Relaxed surfaces of Sc4NiTe (Pnma)

Miller indices refer to the conventional cell with roughly a = 7.7 Å, b = 3.7 Å, c = 18.0 Å. A slab's termination, or an adsorbate's site, needn't be the most stable one. Unless it was free, the lattice is the bulk crystal's, which may come from another functional.

A (102) slab with Te2 beyond the crystal's formula (Ni8Sc32Te10), relaxed in r2SCAN+rVV10:
50
Lattice="3.697 0 0 0 23.4059 0 0 0 28.0546" pbc="T T F"
Te 0.924 5.577 7.539
Sc 2.773 3.556 8.698
Sc 2.773 7.419 8.955
Te 0.924 9.777 8.956
Sc 0.924 12.759 9.035
Te 2.773 21.456 9.09
Sc 0.924 15.818 10.053
Sc 2.773 18.743 10.105
Ni 0.924 2.521 10.406
Ni 2.773 13.944 10.388
Sc 2.773 0.582 10.542
Sc 0.924 5.409 10.526
Sc 2.773 10.967 10.982
Sc 0.924 21.115 11.318
Sc 0.924 8.18 11.502
Ni 0.924 17.874 11.664
Sc 2.773 3.398 11.862
Ni 2.773 6.415 12.102
Sc 0.924 13.336 12.065
Sc 2.773 16.055 12.672
Sc 2.773 19.212 13.066
Sc 0.924 1.182 13.184
Te 0.924 10.563 13.282
Te 2.773 22.279 13.303
Sc 0.924 5.414 13.844
Sc 2.773 8.133 14.211
Te 2.773 2.985 14.773
Te 0.924 14.674 14.752
Sc 2.773 12.365 14.871
Sc 0.924 17.741 14.989
Sc 0.924 20.898 15.383
Sc 2.773 0.211 15.99
Ni 0.924 7.132 15.953
Sc 0.924 10.149 16.192
Ni 2.773 19.079 16.391
Sc 2.773 5.367 16.552
Sc 2.773 15.838 16.737
Sc 0.924 2.58 17.073
Sc 2.773 8.138 17.528
Sc 0.924 12.965 17.513
Ni 2.773 11.026 17.649
Ni 0.924 23.009 17.667
Sc 0.924 18.21 17.95
Sc 2.773 21.135 18.002
Sc 2.773 0.788 19.019
Te 0.924 15.497 18.965
Te 2.773 3.77 19.099
Sc 0.924 6.128 19.1
Sc 0.924 9.991 19.356
Te 2.773 7.97 20.516

A (102) slab with Sc4Te2 beyond the crystal's formula (Ni16Sc68Te18), relaxed in r2SCAN+rVV10:
102
Lattice="7.3939 0 0 0 23.4059 0 0 0 28.0546" pbc="T T F"
Te 0.932 5.425 7.575
Te 4.613 5.426 7.576
Sc 0.834 0.383 8.558
Sc 4.71 0.38 8.557
Sc 2.773 3.338 8.712
Sc 6.469 3.378 8.658
Sc 2.772 7.318 8.927
Sc 6.47 7.311 8.93
Te 0.923 9.693 8.88
Te 4.622 9.691 8.881
Sc 0.925 12.719 8.923
Sc 4.621 12.715 8.919
Te 2.769 21.516 9.005
Sc 0.927 15.825 9.959
Sc 4.62 15.822 9.951
Sc 2.772 18.745 10.106
Sc 6.47 18.75 10.124
Ni 2.772 13.942 10.249
Ni 6.472 13.945 10.244
Ni 0.872 2.26 10.265
Ni 4.673 2.26 10.264
Sc 0.93 5.314 10.556
Sc 4.615 5.315 10.558
Sc 2.773 0.548 10.892
Sc 2.774 10.929 10.872
Sc 6.469 10.93 10.872
Sc 6.468 0.502 10.979
Sc 0.87 21.194 11.337
Sc 4.674 21.195 11.332
Sc 0.925 8.123 11.453
Sc 4.62 8.121 11.455
Ni 0.925 17.9 11.636
Ni 4.62 17.896 11.625
Sc 2.774 3.34 11.909
Sc 6.468 3.359 11.926
Sc 0.923 13.328 11.92
Sc 4.623 13.319 11.906
Ni 2.771 6.378 12.096
Ni 6.471 6.375 12.085
Sc 2.774 16.077 12.591
Sc 6.47 16.082 12.59
Sc 2.778 19.254 13.056
Sc 6.463 19.253 13.053
Te 0.925 10.526 13.173
Te 4.621 10.526 13.17
Sc 0.934 1.199 13.426
Sc 4.611 1.199 13.427
Te 2.773 22.253 13.425
Te 6.468 22.261 13.473
Sc 0.928 5.396 13.851
Sc 4.617 5.4 13.852
Sc 6.474 8.147 14.202
Sc 2.769 8.151 14.203
Sc 2.763 12.348 14.629
Sc 6.48 12.349 14.628
Te 0.924 14.7 14.63
Te 4.622 14.692 14.582
Te 2.772 3.022 14.881
Te 6.47 3.021 14.884
Sc 0.919 17.699 14.998
Sc 4.627 17.7 15.001
Sc 0.923 20.876 15.464
Sc 4.62 20.872 15.465
Ni 0.926 7.169 15.959
Ni 4.62 7.172 15.97
Sc 2.774 0.219 16.134
Sc 6.468 0.228 16.149
Sc 0.923 10.207 16.146
Sc 4.623 10.188 16.128
Ni 2.772 19.053 16.419
Ni 6.471 19.058 16.429
Sc 2.772 5.425 16.602
Sc 6.47 5.426 16.6
Sc 2.827 15.759 16.718
Sc 6.417 15.758 16.723
Sc 4.623 13.045 17.075
Sc 0.923 2.618 17.183
Sc 4.622 2.617 17.182
Sc 0.924 12.999 17.163
Sc 2.767 8.233 17.498
Sc 6.476 8.232 17.497
Ni 2.825 11.287 17.789
Ni 6.418 11.287 17.791
Ni 0.925 23.011 17.805
Ni 4.619 23.009 17.811
Sc 0.925 18.209 17.949
Sc 4.621 18.203 17.93
Sc 2.77 21.128 18.096
Sc 6.471 21.131 18.103
Te 0.928 15.437 19.05
Sc 2.772 0.828 19.132
Sc 6.47 0.832 19.136
Sc 0.925 6.229 19.128
Sc 4.621 6.236 19.125
Te 2.774 3.854 19.174
Te 6.468 3.857 19.174
Sc 0.924 10.209 19.343
Sc 4.622 10.169 19.397
Sc 2.863 13.164 19.497
Sc 6.381 13.167 19.498
Te 2.765 8.122 20.48
Te 6.478 8.121 20.479
